Relaxed structures: Pm-3m SrTiO3(100) on F-43m SiC(100)

5 cells of SrTiO3(100) on 8 of SiC(100), with [02-1] along [001]; the film is strained by −0.3% and −0.3% in the plane and +0.4% along its normal. The learned potential PET-MAD placed the film on the substrate, for up to three pairs of terminations. DFT then relaxed up to 6 Å on each side of the interface, with the rest of the substrate held and the rest of the film rigid, and the same atoms of each slab alone.

The interface (72 C, 75 O, 72 Si, 25 Sr and 25 Ti atoms), relaxed in r2SCAN+rVV10:
269
Lattice="6.1523 6.1523 0 -6.1523 6.1523 0 0 0 51.84" pbc="T T F"
Si 1.528 1.548 6.517
Si -1.548 4.625 6.517
Si 4.604 4.625 6.517
Si 1.528 7.701 6.517
C 1.538 2.413 8.16
C -1.538 3.746 8.156
C -1.538 5.489 8.16
C 4.614 5.489 8.16
C -4.614 6.822 8.156
C 1.538 6.822 8.156
C 1.538 8.565 8.16
C -1.538 9.898 8.156
Si 0 0.004 9.097
Si -3.076 3.081 9.097
Si -0.002 3.078 9.097
Si 3.076 3.081 9.097
Si -3.078 6.155 9.097
Si 0 6.157 9.097
Si 3.075 6.155 9.097
Si -0.002 9.231 9.097
C -0.082 1.541 10.203
C -3.158 4.617 10.203
C 0.082 4.617 10.201
C 2.994 4.617 10.203
C -2.994 7.693 10.201
C -0.082 7.693 10.203
C 3.158 7.693 10.201
C 0.082 10.769 10.201
Si -1.538 1.54 11.334
Si 1.538 1.54 11.264
Si -4.615 4.616 11.334
Si -1.539 4.617 11.264
Si 1.538 4.616 11.334
Si 4.614 4.617 11.264
Si -1.538 7.692 11.334
Si 1.538 7.693 11.264
C -1.538 3.093 12.383
C 1.538 3.063 12.384
C -1.539 6.139 12.384
C 4.614 6.139 12.384
C -4.615 6.169 12.383
C 1.538 6.169 12.383
C -1.538 9.245 12.383
C 1.538 9.216 12.384
Si 0 0 13.469
Si -3.076 3.076 13.469
Si 0 3.076 13.469
Si 3.076 3.076 13.469
Si -3.076 6.152 13.469
Si 0 6.152 13.469
Si 3.076 6.152 13.469
Si 0 9.229 13.469
C 0 1.538 14.557
C -3.076 4.614 14.557
C 0 4.614 14.557
C 3.076 4.614 14.557
C -3.076 7.69 14.557
C 0 7.69 14.557
C 3.076 7.69 14.557
C 0 10.767 14.557
Si -1.538 1.538 15.644
Si 1.538 1.538 15.644
Si -4.614 4.614 15.644
Si -1.538 4.614 15.644
Si 1.538 4.614 15.644
Si 4.614 4.614 15.644
Si -1.538 7.69 15.644
Si 1.538 7.69 15.644
C -1.538 3.076 16.732
C 1.538 3.076 16.732
C -4.614 6.152 16.732
C -1.538 6.152 16.732
C 1.538 6.152 16.732
C 4.614 6.152 16.732
C -1.538 9.229 16.732
C 1.538 9.229 16.732
Si 0 0 17.82
Si -3.076 3.076 17.82
Si 0 3.076 17.82
Si 3.076 3.076 17.82
Si -3.076 6.152 17.82
Si 0 6.152 17.82
Si 3.076 6.152 17.82
Si 0 9.229 17.82
C 0 1.538 18.907
C -3.076 4.614 18.907
C 0 4.614 18.907
C 3.076 4.614 18.907
C -3.076 7.69 18.907
C 0 7.69 18.907
C 3.076 7.69 18.907
C 0 10.767 18.907
Si -1.538 1.538 19.995
Si 1.538 1.538 19.995
Si -4.614 4.614 19.995
Si -1.538 4.614 19.995
Si 1.538 4.614 19.995
Si 4.614 4.614 19.995
Si -1.538 7.69 19.995
Si 1.538 7.69 19.995
C -1.541 3.07 21.089
C 1.538 3.065 21.075
C -4.623 6.137 21.09
C -1.541 6.147 21.073
C 1.546 6.159 21.084
C 4.616 6.163 21.082
C -1.53 9.247 21.078
C 1.533 9.233 21.096
Si 3.083 3.087 22.142
Si -0.004 6.152 22.149
Si 0.005 3.043 22.168
Si -3.075 6.121 22.162
Si 6.14 6.143 22.191
Si 3.089 6.188 22.177
Si 3.073 9.222 22.19
Si -0.01 9.27 22.194
C 0.014 4.59 23.203
C 3.085 4.641 23.221
C -3.07 7.684 23.182
C -0.016 7.712 23.223
C -0.003 1.494 23.3
C -3.083 4.585 23.291
C 3.093 7.711 23.317
C -0.035 10.814 23.354
Si -1.489 4.451 24.325
Si 1.552 4.71 24.264
Si -1.563 7.609 24.28
Si -4.566 7.707 24.298
Si 1.494 7.811 24.335
Si 4.51 4.605 24.44
Si -4.61 4.718 24.448
Si 4.638 7.614 24.488
C 1.683 3.189 25.285
C -1.44 5.991 25.278
C 1.362 6.272 25.369
C -1.72 9.092 25.446
C -1.342 2.97 25.523
C -4.334 6.334 25.531
C 1.392 9.335 25.466
C 4.361 6.072 25.619
Si 0.236 3.277 26.29
Si -0.178 9.192 26.303
Si -2.861 5.832 26.423
Si 2.79 6.45 26.433
Ti -3.393 8.36 26.687
Ti -0.158 6.226 26.763
O -0.006 4.516 27.389
O 2.95 7.906 27.407
O 0.233 7.983 27.448
O 0.627 2.154 27.536
O -3.079 4.56 27.473
O -2.207 6.894 27.525
O -0.076 10.347 27.558
Ti 1.846 9.402 27.702
Ti -1.243 2.003 27.849
O 2.524 5.548 27.8
Ti 4.254 4.811 27.91
O -2.846 9.312 28.11
O 4.897 6.52 28.498
O -1.224 2.693 29.528
Sr 1.362 3.643 29.614
O 1.641 9.531 29.577
Sr -1.094 8.287 29.692
O 4.222 4.627 29.821
Sr -2.176 4.935 29.84
O 0.217 6.022 29.842
Sr -5.678 5.863 29.943
O -3.503 7.128 29.909
Sr 2.695 7.1 29.952
O 0.832 1.69 31.693
Ti 3.98 4.703 31.733
O 2.164 5.319 31.674
Ti 0.243 5.985 31.687
O 4.603 6.613 31.672
Ti -3.419 7.25 31.697
Ti -0.966 2.307 31.809
O -2.802 2.862 31.782
O -0.359 4.12 31.756
O -3.999 5.296 31.769
O -1.564 6.613 31.78
O 0.937 7.811 31.77
O -2.772 9.051 31.778
Ti 1.52 9.635 31.818
O -0.275 10.267 31.771
O -0.95 2.276 33.707
Sr 1.51 3.506 33.707
Sr -2.181 4.737 33.707
O 3.971 4.737 33.707
Sr -5.872 5.967 33.707
O 0.28 5.967 33.707
O -3.411 7.198 33.707
Sr 2.741 7.198 33.707
Sr -0.95 8.428 33.707
O 1.511 9.659 33.707
O 0.895 1.661 35.665
Ti -0.95 2.276 35.665
O -2.796 2.891 35.665
O -0.335 4.122 35.665
Ti 3.971 4.737 35.665
O -4.027 5.352 35.665
O 2.126 5.352 35.665
Ti 0.28 5.967 35.665
O -1.566 6.583 35.665
O 4.587 6.583 35.665
Ti -3.411 7.198 35.665
O 0.895 7.813 35.665
O -2.796 9.043 35.665
Ti 1.511 9.659 35.665
O -0.335 10.274 35.665
O -0.95 2.276 37.623
Sr 1.51 3.506 37.623
Sr -2.181 4.737 37.623
O 3.971 4.737 37.623
Sr -5.872 5.967 37.623
O 0.28 5.967 37.623
O -3.411 7.198 37.623
Sr 2.741 7.198 37.623
Sr -0.95 8.428 37.623
O 1.511 9.659 37.623
O 0.895 1.661 39.581
Ti -0.95 2.276 39.581
O -2.796 2.891 39.581
O -0.335 4.122 39.581
Ti 3.971 4.737 39.581
O -4.027 5.352 39.581
O 2.126 5.352 39.581
Ti 0.28 5.967 39.581
O -1.566 6.583 39.581
O 4.587 6.583 39.581
Ti -3.411 7.198 39.581
O 0.895 7.813 39.581
O -2.796 9.043 39.581
Ti 1.511 9.659 39.581
O -0.335 10.274 39.581
O -0.95 2.274 41.519
Sr 1.509 3.51 41.478
Sr -2.183 4.74 41.478
O 3.972 4.735 41.519
Sr -5.874 5.971 41.478
O 0.281 5.965 41.519
O -3.411 7.196 41.519
Sr 2.739 7.201 41.478
Sr -0.952 8.431 41.478
O 1.511 9.657 41.519
O 0.895 1.657 43.487
Ti -0.96 2.278 43.532
O -2.796 2.888 43.487
O -0.336 4.121 43.487
Ti 3.962 4.739 43.532
O 2.126 5.349 43.487
O -4.027 5.351 43.487
Ti 0.27 5.969 43.532
O -1.566 6.579 43.487
O 4.586 6.582 43.487
Ti -3.421 7.2 43.532
O 0.895 7.812 43.487
O -2.797 9.043 43.487
Ti 1.5 9.661 43.532
O -0.335 10.271 43.487
Sr 1.502 3.51 45.232
Sr -2.189 4.741 45.232
Sr -5.88 5.971 45.232
Sr 2.733 7.202 45.232
Sr -0.958 8.432 45.232
O -0.949 2.272 45.436
O 3.973 4.733 45.436
O 0.282 5.963 45.436
O -3.41 7.194 45.436
O 1.512 9.655 45.436

The strained slab of Pm-3m SrTiO3(100) alone (75 O, 25 Sr and 25 Ti atoms), relaxed in r2SCAN+rVV10:
125
Lattice="6.1523 6.1523 0 -6.1523 6.1523 0 0 0 30.72" pbc="T T F"
O 0.836 1.73 6.584
O -2.856 2.96 6.585
O -0.397 4.196 6.585
O -4.088 5.426 6.584
O 2.066 5.421 6.584
O -1.625 6.652 6.584
O 4.525 6.657 6.585
O 0.834 7.887 6.585
O -2.858 9.118 6.585
O -0.395 10.343 6.585
Ti -1.118 2.294 6.667
Ti 3.804 4.755 6.667
Ti 0.112 5.985 6.667
Ti -3.579 7.215 6.667
Ti 1.343 9.676 6.667
Sr 1.381 3.544 8.404
Sr -2.311 4.774 8.404
Sr -6.002 6.005 8.404
Sr 2.611 7.235 8.405
Sr -1.081 8.466 8.404
O -1.041 2.331 8.511
O 3.88 4.792 8.511
O 0.188 6.023 8.511
O -3.503 7.253 8.511
O 1.419 9.714 8.511
O 0.799 1.715 10.47
Ti -1.081 2.314 10.482
O -2.893 2.946 10.47
O -0.429 4.173 10.471
Ti 3.84 4.775 10.482
O -4.12 5.404 10.471
O 2.029 5.407 10.47
Ti 0.149 6.005 10.482
O -1.662 6.637 10.47
O 4.493 6.634 10.471
Ti -3.543 7.236 10.482
O 0.801 7.865 10.471
O -2.89 9.095 10.471
Ti 1.379 9.697 10.482
O -0.432 10.329 10.47
O -1.058 2.324 12.413
Sr 1.403 3.555 12.413
Sr -2.288 4.785 12.413
O 3.864 4.785 12.413
Sr -5.98 6.016 12.413
O 0.173 6.016 12.413
O -3.519 7.246 12.413
Sr 2.633 7.246 12.413
Sr -1.058 8.477 12.413
O 1.403 9.707 12.413
O 0.788 1.709 14.371
Ti -1.058 2.324 14.371
O -2.904 2.939 14.371
O -0.443 4.17 14.371
Ti 3.864 4.785 14.371
O -4.134 5.4 14.371
O 2.018 5.4 14.371
Ti 0.173 6.016 14.371
O -1.673 6.631 14.371
O 4.479 6.631 14.371
Ti -3.519 7.246 14.371
O 0.788 7.861 14.371
O -2.903 9.092 14.371
Ti 1.403 9.707 14.371
O -0.443 10.322 14.371
O -1.058 2.324 16.329
Sr 1.403 3.555 16.329
Sr -2.288 4.785 16.329
O 3.864 4.785 16.329
Sr -5.98 6.016 16.329
O 0.173 6.016 16.329
O -3.519 7.246 16.329
Sr 2.633 7.246 16.329
Sr -1.058 8.477 16.329
O 1.403 9.707 16.329
O 0.788 1.709 18.287
Ti -1.058 2.324 18.287
O -2.904 2.939 18.287
O -0.443 4.17 18.287
Ti 3.864 4.785 18.287
O -4.134 5.4 18.287
O 2.018 5.4 18.287
Ti 0.173 6.016 18.287
O -1.673 6.631 18.287
O 4.479 6.631 18.287
Ti -3.519 7.246 18.287
O 0.788 7.861 18.287
O -2.903 9.092 18.287
Ti 1.403 9.707 18.287
O -0.443 10.322 18.287
O -1.057 2.322 20.225
Sr 1.401 3.558 20.184
Sr -2.29 4.788 20.184
O 3.865 4.783 20.225
Sr -5.981 6.019 20.184
O 0.173 6.014 20.225
O -3.518 7.244 20.225
Sr 2.632 7.249 20.184
Sr -1.06 8.48 20.184
O 1.404 9.705 20.225
O 0.788 1.706 22.193
Ti -1.068 2.326 22.238
O -2.904 2.936 22.193
O -0.443 4.169 22.193
Ti 3.854 4.787 22.238
O -4.134 5.4 22.193
O 2.018 5.397 22.193
Ti 0.163 6.018 22.238
O -1.673 6.628 22.193
O 4.479 6.63 22.193
Ti -3.529 7.248 22.238
O 0.787 7.861 22.193
O -2.904 9.091 22.193
Ti 1.393 9.709 22.238
O -0.443 10.319 22.193
Sr 1.395 3.559 23.938
Sr -2.296 4.789 23.938
Sr -5.988 6.02 23.938
Sr 2.625 7.25 23.938
Sr -1.066 8.48 23.938
O -1.056 2.32 24.142
O 3.866 4.781 24.142
O 0.174 6.012 24.142
O -3.517 7.242 24.142
O 1.405 9.703 24.142

The interface (72 C, 75 O, 72 Si, 25 Sr and 25 Ti atoms), relaxed in r2SCAN+rVV10:
269
Lattice="6.1523 6.1523 0 -6.1523 6.1523 0 0 0 53.76" pbc="T T F"
C -1.54 3.111 7.366
C -4.616 6.187 7.366
C 1.537 6.187 7.366
C -1.539 9.264 7.366
Si -2.813 3.08 8.525
Si -0.267 3.081 8.523
Si -5.89 6.156 8.525
Si -3.343 6.157 8.523
Si 0.263 6.156 8.525
Si 2.809 6.157 8.523
Si -2.814 9.232 8.525
Si -0.267 9.233 8.523
C -0.004 1.541 9.574
C -3.08 4.617 9.574
C 0.003 4.617 9.574
C 3.072 4.617 9.574
C -3.073 7.693 9.574
C -0.004 7.693 9.574
C 3.079 7.693 9.574
C 0.003 10.769 9.574
Si 1.538 1.551 10.672
Si -1.538 4.627 10.672
Si 1.539 4.606 10.674
Si 4.615 4.627 10.672
Si -1.538 7.682 10.674
Si 1.539 7.704 10.672
Si 4.615 7.682 10.674
Si 1.539 10.758 10.674
C -1.54 3.078 11.747
C -4.616 6.154 11.747
C 1.537 6.154 11.747
C -1.54 9.23 11.747
C 1.538 3.078 11.752
C -1.538 6.154 11.752
C 4.614 6.154 11.752
C 1.538 9.23 11.752
Si 0 0 12.844
Si -3.076 3.077 12.844
Si -0.002 3.076 12.843
Si 3.076 3.077 12.844
Si -3.078 6.153 12.843
Si 0 6.153 12.844
Si 3.074 6.153 12.843
Si -0.002 9.229 12.843
C 0 1.538 13.922
C -3.076 4.614 13.922
C 0 4.614 13.922
C 3.076 4.614 13.922
C -3.076 7.69 13.922
C 0 7.69 13.922
C 3.076 7.69 13.922
C 0 10.767 13.922
Si -1.538 1.538 15.01
Si 1.538 1.538 15.01
Si -4.614 4.614 15.01
Si -1.538 4.614 15.01
Si 1.538 4.614 15.01
Si 4.614 4.614 15.01
Si -1.538 7.69 15.01
Si 1.538 7.69 15.01
C -1.538 3.076 16.097
C 1.538 3.076 16.097
C -4.614 6.152 16.097
C -1.538 6.152 16.097
C 1.538 6.152 16.097
C 4.614 6.152 16.097
C -1.538 9.229 16.097
C 1.538 9.229 16.097
Si 0 0 17.185
Si -3.076 3.076 17.185
Si 0 3.076 17.185
Si 3.076 3.076 17.185
Si -3.076 6.152 17.185
Si 0 6.152 17.185
Si 3.076 6.152 17.185
Si 0 9.229 17.185
C 0 1.538 18.272
C -3.076 4.614 18.272
C 0 4.614 18.272
C 3.076 4.614 18.272
C -3.076 7.69 18.272
C 0 7.69 18.272
C 3.076 7.69 18.272
C 0 10.767 18.272
Si -1.538 1.538 19.36
Si 1.538 1.538 19.36
Si -4.614 4.614 19.36
Si -1.538 4.614 19.36
Si 1.538 4.614 19.36
Si 4.614 4.614 19.36
Si -1.538 7.69 19.36
Si 1.538 7.69 19.36
C -1.538 3.076 20.448
C 1.538 3.076 20.448
C -4.614 6.152 20.448
C -1.538 6.152 20.448
C 1.538 6.152 20.448
C 4.614 6.152 20.448
C -1.538 9.229 20.448
C 1.538 9.229 20.448
Si 0.006 0.005 21.535
Si 0.008 3.08 21.533
Si -0.01 6.147 21.533
Si -3.072 6.156 21.543
Si 3.077 6.162 21.531
Si -3.075 9.223 21.543
Si -0.01 9.217 21.539
Si 3.075 9.228 21.532
C 0.043 1.552 22.616
C -3.062 4.616 22.624
C 0 4.612 22.636
C 3.075 4.616 22.617
C -0.048 7.668 22.62
C 3.072 7.697 22.614
C 0 10.765 22.621
C -3.074 7.69 22.653
Si -1.5 1.55 23.665
Si -1.538 4.588 23.733
Si 1.545 4.649 23.711
Si 4.611 4.644 23.701
Si 1.488 7.683 23.673
Si 1.55 10.745 23.696
Si -4.592 7.691 23.759
Si -1.557 7.664 23.78
C 4.625 6.208 24.72
C 1.528 9.19 24.718
C -1.498 3.047 24.811
C -4.631 6.153 24.83
C 1.517 6.179 24.78
C -1.517 9.216 24.849
C 1.578 3.111 24.851
C -1.589 6.101 24.895
Si 3.126 3.492 25.807
Si 3.104 6.378 25.836
Si 3.059 8.986 25.838
Si 0.024 3.039 25.904
Si -3.183 5.693 25.89
Si 0.005 6.035 25.921
Si 0.073 9.576 25.89
Si -0.066 12.154 25.886
C 3.358 4.881 26.842
C -3.535 4.262 26.903
C 0.251 7.825 26.928
C 0.1 1.487 27.044
O 1.256 1.42 27.814
O 0.734 7.748 28.073
Ti 3.931 4.628 28.709
O -1.616 6.48 28.735
Ti 1.565 9.93 28.747
O -0.301 10.172 28.769
Ti -1.226 2.064 28.903
O -0.333 3.884 28.945
Ti 0.216 5.579 28.915
Ti -3.296 7.155 28.87
O -2.793 8.952 28.885
O 1.989 5.339 29.1
O 4.575 6.431 29.053
O 3.255 8.824 29.088
O -4.116 5.374 29.32
O 0.098 6.019 30.74
Sr -1.004 8.402 30.746
O -0.751 2.085 30.759
Sr 1.522 3.41 30.83
Sr 2.661 7.032 30.836
O -3.489 7.287 30.762
O 1.359 9.371 30.771
Sr -2.219 4.611 30.852
O 3.939 4.563 30.857
Sr 0.144 11.959 30.861
O -4.072 5.226 32.648
Ti -0.99 2.147 32.748
O -0.383 4.017 32.703
Ti 3.913 4.606 32.722
O 2.037 5.234 32.705
O 4.514 6.484 32.748
O 3.336 8.932 32.672
Ti 1.444 9.531 32.681
O 0.849 1.525 32.821
Ti 0.213 5.873 32.774
O -1.645 6.461 32.757
Ti -3.47 7.098 32.759
O 0.844 7.679 32.804
O -2.855 8.925 32.813
O -0.379 10.163 32.771
O -1.007 2.159 34.691
Sr 1.453 3.389 34.691
Sr -2.238 4.62 34.691
O 3.914 4.62 34.691
O 0.223 5.85 34.691
O -3.468 7.081 34.691
Sr 2.684 7.081 34.691
Sr -1.007 8.311 34.691
O 1.453 9.541 34.691
Sr 0.223 12.002 34.691
O 0.838 1.544 36.649
Ti -1.007 2.159 36.649
O -0.392 4.004 36.649
Ti 3.914 4.62 36.649
O -4.084 5.235 36.649
O 2.069 5.235 36.649
Ti 0.223 5.85 36.649
O -1.623 6.465 36.649
O 4.53 6.465 36.649
Ti -3.468 7.081 36.649
O 0.838 7.696 36.649
O -2.853 8.926 36.649
O 3.299 8.926 36.649
Ti 1.453 9.541 36.649
O -0.392 10.157 36.649
O -1.007 2.159 38.607
Sr 1.453 3.389 38.607
Sr -2.238 4.62 38.607
O 3.914 4.62 38.607
O 0.223 5.85 38.607
O -3.468 7.081 38.607
Sr 2.684 7.081 38.607
Sr -1.007 8.311 38.607
O 1.453 9.541 38.607
Sr 0.223 12.002 38.607
O 0.838 1.544 40.565
Ti -1.007 2.159 40.565
O -0.392 4.004 40.565
Ti 3.914 4.62 40.565
O -4.084 5.235 40.565
O 2.069 5.235 40.565
Ti 0.223 5.85 40.565
O -1.623 6.465 40.565
O 4.53 6.465 40.565
Ti -3.468 7.081 40.565
O 0.838 7.696 40.565
O -2.853 8.926 40.565
O 3.299 8.926 40.565
Ti 1.453 9.541 40.565
O -0.392 10.157 40.565
O -1.007 2.157 42.503
Sr 1.452 3.392 42.462
Sr -2.24 4.623 42.462
O 3.915 4.618 42.503
O 0.224 5.848 42.503
O -3.467 7.079 42.503
Sr 2.682 7.084 42.462
Sr -1.009 8.314 42.462
O 1.454 9.54 42.503
Sr 0.221 12.006 42.462
O 0.838 1.54 44.471
Ti -1.017 2.161 44.516
O -0.393 4.004 44.471
Ti 3.905 4.622 44.516
O -4.084 5.234 44.471
O 2.069 5.232 44.471
Ti 0.213 5.852 44.516
O -1.623 6.462 44.471
O 4.529 6.465 44.471
Ti -3.478 7.082 44.516
O 0.838 7.695 44.471
O -2.854 8.925 44.471
O 3.299 8.923 44.471
Ti 1.443 9.543 44.516
O -0.392 10.153 44.471
Sr 1.445 3.393 46.216
Sr -2.246 4.624 46.216
Sr 2.676 7.085 46.216
Sr -1.016 8.315 46.216
Sr 0.215 12.006 46.216
O -1.006 2.155 46.42
O 3.916 4.616 46.42
O 0.225 5.846 46.42
O -3.467 7.077 46.42
O 1.455 9.538 46.42
